Relaxed structures from a DFT study of the reaction Si2H6 → SiH3* + SiH3* (dissociative adsorption) on bare Ir(111)

They can include metastable forms and reference structures, such as a clean host or a free molecule. Learned potentials proposed many of the starting structures, and made any amorphous part.

A slab (H6Ir64Si2), relaxed in r2SCAN+rVV10 with the first 32 atoms held:
72
Lattice="10.8437 0 0 -5.4218 9.3909 0 0 0 25" pbc="T T F"
Ir 0 1.565 6
Ir 2.711 1.565 6
Ir 5.422 1.565 6
Ir 8.133 1.565 6
Ir -1.356 3.913 6
Ir 1.356 3.913 6
Ir 4.066 3.913 6
Ir 6.777 3.913 6
Ir -2.711 6.261 6
Ir 0 6.261 6
Ir 2.711 6.261 6
Ir 5.422 6.261 6
Ir -4.066 8.608 6
Ir -1.356 8.608 6
Ir 1.356 8.608 6
Ir 4.066 8.608 6
Ir 1.356 0.783 8.214
Ir 4.066 0.783 8.214
Ir 6.777 0.783 8.214
Ir 9.488 0.783 8.214
Ir 0 3.13 8.214
Ir 2.711 3.13 8.214
Ir 5.422 3.13 8.214
Ir 8.133 3.13 8.214
Ir -1.356 5.478 8.214
Ir 1.356 5.478 8.214
Ir 4.066 5.478 8.214
Ir 6.777 5.478 8.214
Ir -2.711 7.826 8.214
Ir 0 7.826 8.214
Ir 2.711 7.826 8.214
Ir 5.422 7.826 8.214
Ir 0.019 0.004 10.389
Ir 4.049 2.336 10.407
Ir 6.767 2.345 10.392
Ir -1.348 2.364 10.389
Ir 1.365 2.356 10.41
Ir -2.698 4.704 10.383
Ir -0.006 4.712 10.405
Ir 2.705 4.69 10.387
Ir 5.413 4.69 10.383
Ir -1.355 7.04 10.416
Ir 1.337 7.039 10.401
Ir 4.062 7.037 10.392
Ir -4.055 7.053 10.383
Ir -2.699 9.388 10.429
Ir -0.014 9.378 10.401
Ir 2.7 9.385 10.382
Ir -0.031 1.54 12.569
Ir 5.464 1.587 12.564
Ir 8.145 1.563 12.559
Ir -1.369 3.881 12.56
Ir 1.361 3.916 12.613
Ir 4.1 3.932 12.562
Ir 6.776 3.905 12.56
Ir -2.786 6.211 12.624
Ir 2.752 6.273 12.561
Ir 5.419 6.255 12.559
Ir -4.106 8.6 12.565
Ir 1.406 8.63 12.557
Ir 4.075 8.61 12.561
Ir -1.322 8.664 12.724
Ir 2.729 1.552 12.768
Ir 0.089 6.221 12.752
H 2.853 1.243 14.348
H 0.541 6.058 14.273
Si -1.472 6.948 14.318
H -1.122 8.962 14.291
Si 1.9 2.867 14.603
H 0.855 2.243 15.465
H 2.903 3.457 15.535
H -1.431 6.968 15.797
